Relaxed structures from a DFT study of the 180° domain wall on (010) in polar orthorhombic (Pca21) Hf0.875Ce0.125O2

They can include metastable forms and reference structures, such as a clean host or a free molecule. Learned potentials proposed many of the starting structures, and made any amorphous part.

The alloy with the wall at one place (9 Ce, 63 Hf and 144 O atoms), relaxed in r2SCAN+rVV10:
216
Lattice="5.1032 5.2703 0 -5.1032 5.2703 0 -0.0668 -0.0551 45.84" pbc="T T T"
O -1.419 1.594 -0.002
O 1.16 3.77 -0.002
O -3.855 6.382 0.019
O 3.66 4.014 0.089
O 1.206 9.006 0.084
Hf 0.021 2.489 1.205
Hf -2.521 5.321 1.176
Hf 2.448 5.322 1.197
Hf -0.006 7.732 1.233
O 4.178 5.979 2.147
O -0.809 5.907 2.229
O 1.662 7.033 2.31
O 1.628 1.733 2.396
O -0.812 3.306 2.826
O -3.276 4.336 2.766
O 1.697 4.398 2.835
O -0.918 8.565 2.81
Ce 0.035 10.427 3.818
Hf -2.558 2.688 3.877
Hf 0.003 5.087 3.885
Hf 2.507 2.751 3.966
O 1.281 6.4 4.945
O -1.219 6.682 4.892
O -1.323 1.437 5.018
O -3.813 6.569 5.02
O -1.209 3.983 5.184
O 1.297 8.99 5.221
O 1.275 3.845 5.322
O 3.791 3.98 5.37
Hf -0.018 2.47 6.317
Hf 2.542 5.412 6.318
Hf 0.012 7.743 6.288
Ce -2.477 5.329 6.404
O 1.845 7.218 7.307
O 1.713 1.944 7.44
O 4.353 5.991 7.358
O -0.599 6.052 7.367
O -0.868 3.445 7.923
O 1.799 4.559 8.026
O -0.771 8.615 8.01
O -3.398 4.5 8.131
Hf -2.598 2.761 9.039
Hf 2.552 2.812 9.012
Hf 0.005 5.08 9.034
Hf -0.058 10.363 9.031
O 1.254 6.458 9.989
O -1.313 6.67 10.007
O -1.302 1.418 10.056
O -3.871 6.446 10.055
O 1.258 3.827 10.38
O -1.293 4.044 10.37
O 3.799 4.07 10.394
O 1.245 9.058 10.424
Hf 0.006 2.462 11.364
Hf -2.58 5.406 11.362
Hf 2.511 5.407 11.375
Hf -0.075 7.728 11.361
O 1.699 1.855 12.443
O 1.571 7.022 12.394
O -0.912 6.062 12.49
O 4.158 6.15 12.575
O -0.623 3.474 12.976
O -3.359 4.529 12.977
O 1.852 4.534 13.037
O -0.748 8.674 12.99
Ce -2.401 2.599 14.013
Hf -2.453 7.968 14.038
Hf -5 5.146 14.053
Hf 0.11 5.186 14.053
O -3.758 6.395 15.227
O 1.316 3.666 15.259
O -1.199 4.2 15.333
O 3.85 4.163 15.252
O 1.312 6.351 15.326
O -1.217 6.769 15.26
O 1.268 8.994 15.32
O -1.177 1.399 15.479
Hf -0.013 2.758 16.548
Hf -2.639 5.167 16.471
Hf 2.586 5.172 16.507
Hf -0.086 8.017 16.515
O 0.895 4.486 17.494
O -4.336 4.589 17.55
O -1.748 8.687 17.574
O -1.667 3.488 17.679
O -1.853 6.169 18.034
O 0.891 7.193 18.068
O 0.762 1.919 18.2
O 3.345 6.057 18.172
Ce -0.078 5.355 19.123
Hf -0.007 0.147 19.214
Hf 2.558 7.734 19.221
Hf -2.572 7.787 19.218
O 3.797 4.074 20.178
O 1.231 9.1 20.188
O 1.27 3.776 20.312
O -1.367 3.986 20.328
O -1.301 1.385 20.593
O -3.865 6.447 20.59
O 1.278 6.522 20.635
O -1.348 6.714 20.571
Hf -0.079 2.767 21.599
Hf -2.638 5.058 21.607
Hf 2.516 5.095 21.573
Hf 0.003 8.042 21.557
O -1.765 8.635 22.496
O -1.895 3.279 22.619
O -4.4 4.507 22.611
O 0.76 4.451 22.68
O -1.815 5.892 23.239
O 0.535 1.809 23.255
O 3.172 5.903 23.324
O 0.635 7.156 23.297
Ce -2.645 7.772 24.221
Hf -0.092 0.121 24.292
Hf -0.048 5.406 24.326
Hf 2.471 7.699 24.299
O 1.151 3.885 25.342
O -1.367 4.002 25.288
O 1.202 9.091 25.287
O 3.795 4.085 25.361
O -1.365 1.412 25.673
O -3.96 6.446 25.696
O 1.219 6.473 25.669
O -1.312 6.579 25.754
Hf -2.662 5.069 26.632
Hf -0.104 2.773 26.667
Hf 2.508 5.106 26.675
Hf -0.087 8.068 26.663
O 0.75 4.495 27.622
O 3.207 3.325 27.676
O -4.484 4.56 27.654
O -1.83 3.423 27.754
O 0.711 7.229 28.31
O 0.548 1.964 28.414
O -2.125 6.018 28.352
O 3.182 5.991 28.362
Ce -0.177 5.364 29.3
Hf -0.094 0.146 29.363
Hf 2.462 7.703 29.395
Hf -2.693 7.751 29.373
O 3.712 4.046 30.311
O 1.153 9.114 30.332
O 1.182 3.778 30.472
O -1.453 3.948 30.46
O -1.386 1.354 30.758
O -3.961 6.447 30.759
O 1.198 6.524 30.798
O -1.44 6.694 30.759
Hf -2.722 5.053 31.748
Hf 2.437 5.078 31.729
Hf -0.091 8.049 31.703
Hf -0.151 2.745 31.753
O -1.861 8.622 32.651
O -1.965 3.281 32.762
O 0.673 4.433 32.846
O 0.625 9.77 32.767
O 0.46 1.794 33.417
O -1.918 5.883 33.402
O 0.54 7.15 33.418
O 3.076 5.888 33.481
Ce 2.369 2.495 34.4
Hf 2.379 7.72 34.427
Hf -0.178 0.102 34.467
Hf -0.17 5.397 34.451
O 1.008 3.855 35.545
O -1.465 4.019 35.453
O 3.738 4.01 35.515
O 1.131 9.097 35.463
O -1.419 1.446 35.756
O 1.067 6.532 35.751
O 1.066 1.134 35.882
O -1.414 6.577 35.938
Hf -2.697 5.055 36.832
Hf -0.13 8.038 36.83
Hf -0.2 2.73 36.86
Ce 2.333 5.165 36.957
O -2.019 3.248 37.829
O 0.437 4.417 37.949
O -1.882 8.524 37.941
O 0.594 9.752 37.881
O 0.621 1.855 38.545
O 0.717 7.036 38.454
O -1.982 5.895 38.587
O 3.256 5.969 38.687
Hf -0.066 0.106 39.578
Hf -0.165 5.421 39.566
Hf -2.701 7.673 39.551
Hf 2.448 7.711 39.579
O 1.166 9.061 40.525
O 1.172 3.812 40.562
O -1.386 4.013 40.554
O 3.73 4.03 40.608
O -3.932 6.419 40.931
O 1.148 6.46 40.913
O -1.395 6.684 40.913
O -1.385 1.413 40.977
Hf -0.096 2.768 41.919
Hf -2.618 5.077 41.904
Hf 2.426 5.093 41.883
Hf -0.108 8.027 41.906
O -4.268 4.39 42.919
O -1.774 3.428 43.027
O 0.713 4.498 42.966
O 3.344 3.497 43.101
O 0.69 1.899 43.526
O -1.928 6.033 43.527
O 3.027 6.09 43.517
O 0.551 7.18 43.598
Hf 2.356 2.495 44.629
Ce 4.815 5.22 44.554
Hf -0.239 5.32 44.553
Hf 2.327 7.801 44.584
O -1.45 4.08 45.748
O 1.105 6.267 45.798
O -1.415 6.739 45.828

The alloy with the wall at one place (9 Ce, 63 Hf and 144 O atoms), relaxed in r2SCAN+rVV10:
216
Lattice="5.1032 5.2703 0 -5.1032 5.2703 0 -0.0668 -0.0551 45.84" pbc="T T T"
O -1.479 1.601 0.007
O 1.103 3.773 0.015
O -3.913 6.388 0.023
O -1.409 6.798 -0.002
O 3.6 4.02 0.089
O 1.149 9.011 0.099
Hf -0.041 2.49 1.215
Hf -2.589 5.321 1.185
Hf 2.38 5.319 1.203
Hf -0.067 7.732 1.24
O 4.119 5.965 2.143
O -0.872 5.899 2.234
O 1.6 7.032 2.313
O 1.562 1.73 2.4
O -0.886 3.293 2.84
O -3.348 4.338 2.78
O 1.623 4.398 2.846
O -0.994 8.554 2.818
Ce -0.051 10.416 3.825
Hf -0.082 5.075 3.895
Hf 2.462 7.955 3.888
Hf 2.424 2.746 3.975
O -1.31 6.668 4.898
O 1.199 1.294 5.023
O 1.19 6.394 4.951
O 3.688 6.693 5.022
O -1.301 3.971 5.198
O 1.204 8.981 5.233
O 1.184 3.839 5.334
O 3.7 3.965 5.382
Hf -0.113 2.456 6.323
Hf 2.448 5.401 6.326
Hf -0.081 7.727 6.294
Ce -2.575 5.32 6.411
O 4.272 5.965 7.35
O 1.758 7.21 7.308
O 1.626 1.939 7.436
O -0.68 6.025 7.362
O -0.966 3.421 7.942
O 1.704 4.553 8.045
O -0.873 8.589 8.028
O -3.498 4.493 8.147
Hf 2.431 2.802 9.024
Hf -0.114 5.054 9.046
Hf -0.177 10.332 9.039
Hf 2.385 8.02 9.052
O 1.111 1.177 10.038
O 1.124 6.461 9.975
O -1.436 6.629 9.981
O 3.677 6.642 10.025
O 1.136 3.836 10.4
O -1.414 3.986 10.401
O 3.678 4.02 10.424
O 1.117 9.076 10.442
Hf -2.69 5.408 11.35
Hf -0.104 2.413 11.353
Hf 2.4 5.402 11.37
Hf -0.193 7.69 11.354
O 1.73 1.923 12.347
O 1.585 7.118 12.287
O -0.875 5.937 12.372
O 4.154 6.037 12.464
O -3.459 4.59 13.034
O -0.667 3.366 13.051
O 1.777 4.582 13.118
O -0.83 8.589 13.071
Ce -2.61 2.706 14.001
Hf 2.429 2.761 14.068
Hf -0.095 5.092 14.082
Hf -0.133 10.312 14.084
O -3.932 6.455 15.028
O -1.391 6.651 15.018
O 1.138 6.393 15.171
O 3.774 6.561 15.161
O 1.18 3.79 15.458
O -1.345 4.038 15.459
O 3.713 3.964 15.457
O 1.126 9.132 15.509
Hf -0.059 2.389 16.448
Hf -2.702 5.386 16.407
Hf 2.486 5.358 16.449
Hf -0.117 7.689 16.429
O -0.949 5.98 17.367
O 1.696 1.839 17.462
O 4.295 5.886 17.469
O 1.639 7.03 17.55
O -0.88 3.229 18.081
O 1.891 4.397 18.109
O -3.331 4.48 18.139
O -0.741 8.496 18.186
Ce -0.02 5.104 19.066
Hf -0.057 10.314 19.148
Hf -2.631 2.746 19.152
Hf 2.517 2.695 19.162
O -1.312 1.373 20.148
O -3.868 6.394 20.137
O 1.278 6.483 20.238
O -1.36 6.689 20.297
O 1.25 3.706 20.508
O 3.772 4.043 20.504
O 1.212 9.072 20.523
O -1.372 3.971 20.565
Hf -0.109 2.436 21.516
Hf -2.623 5.357 21.522
Hf 2.513 5.382 21.537
Hf -0.017 7.725 21.544
O 1.438 1.604 22.636
O 1.629 7.073 22.624
O 4.084 6.063 22.689
O -1.017 6.133 22.757
O 1.646 4.428 23.045
O -0.675 8.758 23.104
O -0.803 3.349 23.162
O -3.284 4.438 23.194
Hf -4.964 5.186 24.135
Hf -2.507 2.647 24.222
Hf 0.061 5.108 24.211
Ce -2.438 7.856 24.165
O 1.355 6.337 25.265
O 1.244 3.706 25.433
O -1.306 4.159 25.438
O 3.887 4.255 25.421
O -1.304 1.535 25.549
O -3.865 6.363 25.5
O 1.283 8.931 25.473
O -1.207 6.683 25.638
Hf 2.523 5.237 26.604
Hf -0.094 2.761 26.685
Hf -2.646 5.149 26.658
Hf -0.135 8.12 26.733
O 0.807 4.569 27.599
O 3.266 3.456 27.722
O -4.395 4.612 27.715
O -1.719 3.53 27.846
O 0.852 7.211 28.207
O 3.309 6.109 28.278
O -1.978 6.165 28.274
O 0.672 1.985 28.382
Ce -0.145 5.368 29.27
Hf -0.071 0.191 29.367
Hf -2.643 7.814 29.381
Hf 2.502 7.755 29.385
O 3.729 4.11 30.329
O 1.168 9.131 30.339
O 1.201 3.807 30.48
O -1.43 4.003 30.49
O -1.367 1.407 30.745
O -1.413 6.738 30.742
O -3.936 6.479 30.756
O 1.217 6.547 30.773
Hf 2.446 5.12 31.735
Hf -0.073 8.073 31.705
Hf -0.137 2.784 31.762
Hf -2.709 5.088 31.754
O 3.26 3.385 32.657
O -1.943 3.315 32.779
O -4.458 4.524 32.778
O 0.696 4.459 32.861
O 0.474 1.816 33.417
O -1.9 5.922 33.399
O 0.563 7.169 33.411
O 3.093 5.924 33.48
Ce 2.37 2.529 34.399
Hf 2.382 7.751 34.432
Hf -0.174 0.127 34.469
Hf -0.168 5.424 34.458
O -1.468 4.05 35.463
O 3.735 4.04 35.521
O 1.127 9.121 35.471
O 1.004 3.88 35.553
O -1.423 1.473 35.762
O 1.062 6.559 35.755
O 1.063 1.162 35.886
O -1.419 6.605 35.941
Hf -2.707 5.082 36.837
Hf -0.14 8.064 36.837
Hf -0.209 2.756 36.866
Ce 2.324 5.19 36.962
O -2.032 3.271 37.837
O -1.896 8.547 37.949
O 0.581 9.777 37.888
O 0.426 4.442 37.958
O 0.697 7.059 38.461
O 0.601 1.876 38.551
O -2 5.92 38.592
O 3.234 5.992 38.697
Hf -0.091 0.126 39.584
Hf -0.189 5.442 39.572
Hf -2.725 7.697 39.557
Hf 2.423 7.734 39.583
O 1.137 9.08 40.535
O 1.142 3.83 40.571
O -1.415 4.036 40.561
O 3.701 4.051 40.615
O -3.962 6.439 40.938
O 1.116 6.481 40.92
O -1.426 6.704 40.92
O -1.417 1.435 40.984
Hf -0.131 2.787 41.927
Hf -2.655 5.093 41.909
Hf 2.39 5.111 41.888
Hf -0.143 8.046 41.914
O -4.301 4.402 42.934
O -1.807 3.451 43.041
O 0.679 4.514 42.978
O 3.303 3.515 43.109
O 0.642 1.913 43.534
O -1.975 6.055 43.532
O 2.984 6.112 43.52
O 0.502 7.194 43.606
Hf 2.306 2.508 44.637
Ce 4.761 5.23 44.561
Hf -0.298 5.327 44.556
Hf 2.277 7.816 44.59
O -1.51 4.088 45.752
O 1.046 6.271 45.802

The alloy with the wall at one place (9 Ce, 63 Hf and 144 O atoms), relaxed in r2SCAN+rVV10:
216
Lattice="5.1032 5.2703 0 -5.1032 5.2703 0 -0.0668 -0.0551 45.84" pbc="T T T"
O -3.903 6.375 0.027
O 3.623 4.002 0.098
O 1.168 8.991 0.081
Hf -0.047 2.495 1.198
Hf -2.571 5.319 1.185
Hf 2.401 5.314 1.199
Hf -0.059 7.728 1.236
O 4.128 5.979 2.139
O -0.866 5.914 2.239
O 1.616 7.041 2.305
O 1.572 1.745 2.394
O -0.874 3.303 2.837
O -3.342 4.348 2.775
O 1.633 4.413 2.843
O -0.982 8.565 2.814
Ce -0.044 10.431 3.822
Hf -0.073 5.086 3.895
Hf 2.468 7.969 3.881
Hf 2.429 2.758 3.965
O 1.193 6.413 4.948
O -1.306 6.686 4.896
O 1.202 1.312 5.021
O 3.692 6.71 5.018
O -1.297 3.989 5.194
O 1.21 9 5.228
O 1.19 3.856 5.329
O 3.705 3.986 5.378
Hf -0.112 2.479 6.32
Hf 2.451 5.422 6.32
Hf -0.081 7.752 6.291
Ce -2.572 5.342 6.406
O 4.27 5.994 7.348
O 1.757 7.236 7.305
O 1.625 1.964 7.433
O -0.684 6.055 7.361
O -0.969 3.45 7.939
O 1.698 4.583 8.041
O -0.876 8.619 8.026
O -3.503 4.524 8.143
Hf 2.425 2.835 9.019
Hf -0.12 5.086 9.043
Hf 4.922 5.094 9.037
Hf 2.379 8.053 9.046
O 1.102 1.214 10.035
O 1.115 6.497 9.972
O -1.444 6.664 9.979
O 3.67 6.678 10.023
O 1.13 3.873 10.398
O -1.422 4.023 10.399
O 3.67 4.057 10.421
O 1.11 9.113 10.44
Hf -2.699 5.448 11.345
Hf -0.113 2.454 11.35
Hf 2.39 5.442 11.364
Hf -0.204 7.73 11.352
O 1.722 1.967 12.342
O 1.577 7.161 12.282
O -0.885 5.979 12.37
O 4.143 6.08 12.46
O -3.474 4.638 13.033
O -0.677 3.409 13.052
O 1.763 4.63 13.117
O -0.842 8.632 13.07
Ce -2.629 2.758 13.996
Hf 2.41 2.812 14.063
Hf -0.111 5.139 14.081
Hf -0.15 10.36 14.081
O 1.149 1.241 15.022
O -1.412 6.701 15.012
O 1.118 6.449 15.166
O 3.753 6.613 15.155
O 1.161 3.849 15.46
O 3.692 4.015 15.455
O -1.365 4.088 15.458
O 1.106 9.188 15.51
Hf -0.08 2.444 16.446
Hf -2.723 5.446 16.4
Hf 2.466 5.415 16.444
Hf -0.14 7.745 16.424
O -0.955 6.024 17.349
O 1.693 1.912 17.444
O 4.289 5.937 17.454
O 1.623 7.095 17.542
O -0.896 3.283 18.088
O -3.354 4.55 18.141
O 1.876 4.474 18.12
O -0.767 8.549 18.189
Hf -2.668 2.819 19.148
Ce -0.054 5.168 19.065
Hf -0.098 10.364 19.146
Hf 2.475 2.769 19.165
O -1.365 1.412 20.11
O -3.922 6.482 20.091
O 1.235 6.566 20.237
O -1.396 6.741 20.251
O 1.221 3.825 20.534
O 3.745 4.07 20.533
O 1.179 9.161 20.53
O -1.407 4.009 20.576
Hf -0.138 2.483 21.481
Hf -2.653 5.442 21.5
Hf 2.501 5.469 21.526
Hf -0.05 7.772 21.529
O 1.609 1.876 22.445
O 4.256 6.026 22.541
O -0.914 6.106 22.635
O 1.747 7.24 22.551
O -0.772 3.387 23.207
O -3.305 4.627 23.244
O 1.694 4.63 23.166
O -0.661 8.732 23.186
Ce 2.536 2.74 24.149
Hf -2.59 2.831 24.216
Hf -0.067 5.131 24.245
Hf -0.023 10.428 24.218
O -1.311 1.465 25.218
O 1.256 6.503 25.249
O -1.247 6.663 25.341
O -3.9 6.423 25.361
O 1.174 3.888 25.636
O -1.361 4.111 25.559
O 3.826 4.13 25.602
O 1.231 9.083 25.575
Hf -0.074 2.481 26.61
Hf 2.507 5.431 26.57
Hf -0.033 7.8 26.616
Hf -2.63 5.395 26.652
O 4.101 6.127 27.702
O 1.45 1.779 27.843
O -1.176 6.318 27.802
O 1.498 6.986 27.814
O -0.958 3.491 28.098
O 1.865 4.394 28.166
O -3.406 4.464 28.213
O -0.748 8.75 28.226
Ce 0.106 5.265 29.248
Hf -2.397 7.961 29.202
Hf -2.491 2.73 29.262
Hf -5.073 5.243 29.275
O -1.225 1.514 30.358
O 1.32 3.608 30.518
O -1.316 4.123 30.546
O 3.83 4.223 30.507
O -1.289 6.787 30.544
O 1.247 8.94 30.476
O -3.87 6.305 30.64
O 1.339 6.419 30.711
Hf -0.089 2.63 31.679
Hf -0.028 7.936 31.733
Hf -2.697 5.042 31.767
Hf 2.437 5.024 31.804
O -1.74 8.57 32.723
O -1.824 3.204 32.763
O 0.802 4.299 32.903
O 0.779 9.623 32.872
O 0.622 1.642 33.307
O -1.755 5.876 33.33
O 3.24 5.882 33.422
O 0.713 6.993 33.362
Ce -2.7 7.713 34.389
Hf 2.444 7.694 34.402
Hf -0.107 0.029 34.461
Hf -0.107 5.318 34.453
O -1.432 3.987 35.455
O 3.777 3.971 35.52
O 1.177 9.019 35.496
O 1.044 3.784 35.566
O -1.379 1.411 35.739
O 1.108 6.466 35.74
O -4 6.343 35.867
O -1.375 6.527 35.928
Hf -2.666 5.007 36.838
Hf -0.101 7.981 36.831
Hf -0.175 2.679 36.868
Ce 2.369 5.119 36.955
O -1.984 3.208 37.84
O 0.626 9.704 37.894
O 0.469 4.372 37.959
O -1.849 8.482 37.951
O 0.649 1.804 38.541
O 0.743 6.989 38.455
O -1.957 5.857 38.588
O 3.281 5.937 38.687
Hf -0.053 0.06 39.578
Hf -0.152 5.376 39.566
Hf -2.688 7.634 39.553
Hf 2.457 7.672 39.582
O 1.171 9.018 40.543
O 1.178 3.767 40.569
O -1.383 3.98 40.566
O 3.736 3.997 40.616
O -3.929 6.374 40.934
O 1.149 6.419 40.914
O -1.391 6.647 40.918
O -1.385 1.381 40.981
Hf -0.097 2.733 41.922
Hf -2.621 5.039 41.914
Hf 2.422 5.057 41.888
Hf -0.113 7.99 41.91
O -4.243 4.321 42.962
O 0.723 4.452 42.984
O -1.75 3.409 43.056
O 3.348 3.471 43.112
O 0.68 1.849 43.52
O -1.947 6.006 43.532
O 3.01 6.071 43.513
O 0.531 7.121 43.593
Hf 2.325 2.477 44.629
Ce 4.789 5.199 44.558
Hf -0.267 5.279 44.557
Hf 2.281 7.784 44.572
O -1.534 1.524 45.828
O 1.057 3.7 45.831
O -1.478 4.063 45.789
O 1.056 6.252 45.807
O -1.456 6.723 45.827
